Relaxed crystal structures

Zr4BC3 (Pm-3m), relaxed in r2SCAN:
{"group": "Pm-3m", "cell": {"a": 4.755}, "sites": [["Zr", "1a", 0, 0, 0], ["Zr", "3c", 0, 0.5, 0.5], ["B", "1b", 0.5, 0.5, 0.5], ["C", "3d", 0.5, 0, 0]]}
